Relaxed structures: R32 Ni3Se2(10-11) on P63/mmc BaAgSb(0001)

7 cells of Ni3Se2(10-11) on 6 of BaAgSb(0001), with [2-31-1] along [11-20]; the film is strained by +3.3% and −3.9% in the plane and +0.6% along its normal. The learned potential PET-MAD placed the film on the substrate, for up to three pairs of terminations. DFT then relaxed up to 6 Å on each side of the interface, with the rest of the substrate held and the rest of the film rigid, and the same atoms of each slab alone.

The interface (30 Ag, 30 Ba, 63 Ni, 30 Sb and 42 Se atoms), relaxed in r2SCAN+rVV10:
195
Lattice="-9.6881 0 0 -2.422 -12.5853 0 0 0 50.4" pbc="T T F"
Ba -4.962 -8.455 7.423
Ba -7.384 -4.26 7.423
Ba -0.118 -0.065 7.423
Ag -9.624 -11.15 9.25
Sb -2.42 -9.786 9.209
Ag -2.358 -6.955 9.25
Sb -4.843 -5.591 9.209
Ag -4.78 -2.76 9.25
Sb -7.264 -1.396 9.209
Sb -7.256 -9.781 9.449
Sb -9.678 -5.586 9.449
Sb -2.412 -1.391 9.449
Ag -4.889 -11.213 9.49
Ag -7.311 -7.018 9.49
Ag -9.733 -2.823 9.49
Ba -9.717 -8.404 11.615
Ba -2.451 -4.209 11.615
Ba -4.873 -0.013 11.615
Ba -12.088 -12.571 11.67
Ba -4.822 -8.376 11.67
Ba -7.244 -4.181 11.67
Sb -9.688 -11.187 13.956
Sb -4.844 -11.187 13.956
Ag -7.266 -9.789 13.956
Ag -2.422 -9.789 13.956
Sb -7.266 -6.992 13.956
Sb -2.422 -6.992 13.956
Ag -9.688 -5.593 13.956
Ag -4.844 -5.593 13.956
Sb -9.688 -2.797 13.956
Sb -4.844 -2.797 13.956
Ag -7.266 -1.398 13.956
Ag -2.422 -1.398 13.956
Ba -9.688 -8.39 16.259
Ba -4.844 -8.39 16.259
Ba -7.266 -4.195 16.259
Ba -2.422 -4.195 16.259
Ba -4.844 0 16.259
Ba 0 0 16.259
Ag -9.688 -11.187 18.561
Ag -4.844 -11.187 18.561
Sb -7.266 -9.789 18.561
Sb -2.422 -9.789 18.561
Ag -7.266 -6.992 18.561
Ag -2.422 -6.992 18.561
Sb -9.688 -5.593 18.561
Sb -4.844 -5.593 18.561
Ag -9.688 -2.797 18.561
Ag -4.844 -2.797 18.561
Sb -7.266 -1.398 18.561
Sb -2.422 -1.398 18.561
Ba -9.688 -8.39 20.863
Ba -4.844 -8.39 20.863
Ba -7.266 -4.195 20.863
Ba -2.422 -4.195 20.863
Ba -4.844 0 20.863
Ba 0 0 20.863
Sb -9.688 -11.187 23.165
Sb -4.844 -11.187 23.165
Ag -7.266 -9.789 23.165
Ag -2.422 -9.789 23.165
Sb -7.266 -6.992 23.165
Sb -2.422 -6.992 23.165
Ag -9.688 -5.593 23.165
Ag -4.844 -5.593 23.165
Sb -9.688 -2.797 23.165
Sb -4.844 -2.797 23.165
Ag -7.266 -1.398 23.165
Ag -2.422 -1.398 23.165
Ba -7.252 -12.542 25.441
Ba -2.447 -12.548 25.485
Ba -9.665 -8.392 25.518
Ba -7.251 -4.273 25.522
Ba -2.406 -4.233 25.469
Ba -4.866 -8.389 25.596
Sb -7.277 -1.425 27.557
Ag -9.653 -2.775 27.716
Ag -4.844 -2.841 27.658
Sb -2.426 -1.364 27.659
Ag -9.735 -11.21 27.767
Sb -2.428 -9.787 27.781
Sb -9.652 -5.624 27.808
Sb -7.285 -9.822 27.898
Ag -2.414 -6.982 27.869
Sb -4.789 -5.589 27.912
Ag -4.836 -11.152 27.982
Ag -7.202 -6.982 28.041
Ba -5.058 -0.321 29.871
Ba -2.126 -3.864 29.999
Ba -9.803 -8.496 30.14
Se -6.485 -7.446 32.139
Se -2.307 -0.24 32.146
Se -2.748 -9.255 32.217
Se -4.514 -3.879 32.241
Se -8.238 -2.055 32.156
Se -8.647 -10.996 32.274
Se -10.37 -5.677 32.267
Ni -10.967 -11.01 32.492
Ni -5.074 -9.217 32.475
Ni -3.03 -5.66 32.532
Ni -6.835 -3.84 32.462
Ni -0.847 -1.962 32.49
Ni -8.732 -7.28 32.609
Ni -4.55 -0.065 32.669
Ni -9.285 -3.848 33.343
Ni -3.384 -2.065 33.32
Ni -3.732 -11.062 33.368
Ni -7.537 -9.218 33.377
Ni -1.679 -7.487 33.392
Ni -5.496 -5.694 33.373
Ni -7.192 -0.281 33.352
Ni -7.401 -2.49 34.441
Se -11.592 -12.053 34.485
Ni -7.776 -11.419 34.528
Se -5.702 -10.25 34.475
Ni -11.54 -9.688 34.475
Se -9.511 -8.428 34.502
Ni -5.672 -7.892 34.459
Se -3.661 -6.664 34.516
Ni -9.509 -6.039 34.517
Se -7.452 -4.85 34.475
Ni -3.596 -4.281 34.466
Se -1.555 -3.039 34.453
Se -5.369 -1.252 34.485
Ni -1.531 -0.677 34.465
Se -2.865 -9.184 36.521
Se -6.671 -7.383 36.519
Se -10.499 -5.569 36.547
Se -4.599 -3.782 36.521
Se -8.399 -1.992 36.513
Se -2.524 -0.19 36.525
Ni -11.145 -11.046 36.563
Se -8.771 -10.966 36.552
Ni -5.256 -9.245 36.56
Ni -9.065 -7.434 36.569
Ni -3.189 -5.642 36.565
Ni -6.986 -3.847 36.555
Ni -1.108 -2.054 36.55
Ni -4.918 -0.252 36.559
Ni -3.836 -11.014 37.609
Ni -7.642 -9.217 37.609
Ni -1.76 -7.419 37.609
Ni -5.566 -5.621 37.609
Ni -9.372 -3.823 37.609
Ni -3.49 -2.025 37.609
Ni -7.296 -0.227 37.609
Se -11.655 -12.022 38.67
Ni -7.772 -11.483 38.66
Se -5.772 -10.224 38.67
Ni -1.89 -9.686 38.66
Se -9.579 -8.426 38.67
Ni -5.696 -7.888 38.66
Se -3.696 -6.628 38.67
Ni -9.502 -6.09 38.66
Se -7.503 -4.831 38.67
Ni -3.62 -4.292 38.66
Se -1.62 -3.033 38.67
Ni -7.426 -2.494 38.66
Se -5.426 -1.235 38.67
Ni -1.544 -0.696 38.66
Ni -11.147 -11.098 40.735
Se -8.738 -10.956 40.723
Ni -5.265 -9.3 40.735
Se -2.856 -9.158 40.723
Ni -9.071 -7.502 40.735
Se -6.662 -7.36 40.723
Ni -3.189 -5.704 40.735
Se -10.468 -5.562 40.723
Ni -6.995 -3.906 40.735
Se -4.586 -3.764 40.723
Ni -1.113 -2.108 40.735
Se -8.392 -1.966 40.723
Ni -4.919 -0.31 40.735
Se -2.51 -0.168 40.723
Ni -3.795 -10.984 41.841
Ni -7.601 -9.186 41.841
Ni -1.719 -7.388 41.841
Ni -5.525 -5.59 41.841
Ni -9.331 -3.792 41.841
Ni -3.449 -1.994 41.841
Ni -7.255 -0.197 41.841
Ni -7.597 -11.465 42.696
Ni -11.403 -9.667 42.696
Ni -5.521 -7.869 42.696
Ni -9.327 -6.071 42.696
Ni -3.445 -4.274 42.696
Ni -7.251 -2.476 42.696
Ni -1.369 -0.678 42.696
Se -11.609 -11.934 42.976
Se -5.727 -10.136 42.976
Se -9.533 -8.338 42.976
Se -3.651 -6.54 42.976
Se -7.457 -4.742 42.976
Se -1.575 -2.944 42.976
Se -5.381 -1.147 42.976

The strained slab of R32 Ni3Se2(10-11) alone (63 Ni and 42 Se atoms), relaxed in r2SCAN+rVV10:
105
Lattice="-9.6881 0 0 -2.422 -12.5853 0 0 0 24" pbc="T T F"
Se -8.637 -11.064 6.636
Se -2.755 -9.267 6.636
Se -6.561 -7.469 6.636
Se -10.367 -5.671 6.636
Se -4.485 -3.873 6.636
Se -8.291 -2.075 6.636
Se -2.409 -0.277 6.636
Ni -10.954 -11.005 6.911
Ni -5.072 -9.207 6.911
Ni -8.877 -7.409 6.911
Ni -2.996 -5.611 6.911
Ni -6.802 -3.813 6.911
Ni -0.919 -2.015 6.911
Ni -4.725 -0.217 6.911
Ni -3.754 -11.078 7.773
Ni -7.561 -9.28 7.773
Ni -1.678 -7.483 7.773
Ni -5.484 -5.685 7.773
Ni -9.291 -3.887 7.773
Ni -3.409 -2.089 7.773
Ni -7.214 -0.291 7.773
Se -11.598 -12.065 8.884
Ni -7.752 -11.496 8.87
Se -5.716 -10.267 8.884
Ni -1.87 -9.698 8.87
Se -9.523 -8.469 8.884
Ni -5.676 -7.901 8.87
Se -3.64 -6.671 8.884
Ni -9.482 -6.103 8.87
Se -7.447 -4.873 8.884
Ni -3.6 -4.305 8.87
Se -1.565 -3.075 8.884
Ni -7.406 -2.507 8.87
Se -5.37 -1.277 8.884
Ni -1.524 -0.709 8.87
Se -8.733 -11.007 10.928
Se -2.851 -9.21 10.928
Se -6.657 -7.412 10.928
Se -10.463 -5.614 10.928
Se -4.581 -3.816 10.928
Se -8.387 -2.018 10.928
Se -2.505 -0.22 10.928
Ni -11.119 -11.072 10.959
Ni -5.237 -9.274 10.959
Ni -9.043 -7.476 10.959
Ni -3.161 -5.678 10.959
Ni -6.967 -3.88 10.959
Ni -1.085 -2.083 10.959
Ni -4.891 -0.285 10.959
Ni -3.807 -11.053 12.009
Ni -7.613 -9.255 12.009
Ni -1.731 -7.457 12.009
Ni -5.537 -5.659 12.009
Ni -9.344 -3.861 12.009
Ni -3.461 -2.063 12.009
Ni -7.267 -0.265 12.009
Se -11.626 -12.06 13.071
Ni -7.744 -11.522 13.06
Se -5.744 -10.263 13.071
Ni -11.55 -9.724 13.06
Se -9.55 -8.465 13.071
Ni -5.668 -7.926 13.06
Se -3.668 -6.667 13.071
Ni -9.474 -6.128 13.06
Se -7.474 -4.869 13.071
Ni -3.592 -4.33 13.06
Se -1.592 -3.071 13.071
Ni -7.398 -2.532 13.06
Se -5.398 -1.273 13.071
Ni -1.516 -0.734 13.06
Ni -11.119 -11.136 15.135
Se -8.71 -10.994 15.123
Ni -5.237 -9.338 15.135
Se -2.828 -9.196 15.123
Ni -9.043 -7.54 15.135
Se -6.634 -7.398 15.123
Ni -3.161 -5.742 15.135
Se -10.44 -5.6 15.123
Ni -6.967 -3.944 15.135
Se -4.558 -3.802 15.123
Ni -1.085 -2.146 15.135
Se -8.364 -2.004 15.123
Ni -4.891 -0.348 15.135
Se -2.482 -0.206 15.123
Ni -3.766 -11.022 16.241
Ni -7.572 -9.224 16.241
Ni -1.69 -7.426 16.241
Ni -5.496 -5.628 16.241
Ni -9.303 -3.831 16.241
Ni -3.42 -2.033 16.241
Ni -7.226 -0.235 16.241
Ni -7.569 -11.503 17.097
Ni -11.375 -9.705 17.097
Ni -5.493 -7.908 17.097
Ni -9.299 -6.11 17.097
Ni -3.417 -4.312 17.097
Ni -7.223 -2.514 17.097
Ni -1.341 -0.716 17.097
Se -11.581 -11.972 17.377
Se -5.698 -10.174 17.377
Se -9.504 -8.376 17.377
Se -3.622 -6.578 17.377
Se -7.428 -4.78 17.377
Se -1.546 -2.983 17.377
Se -5.352 -1.185 17.377
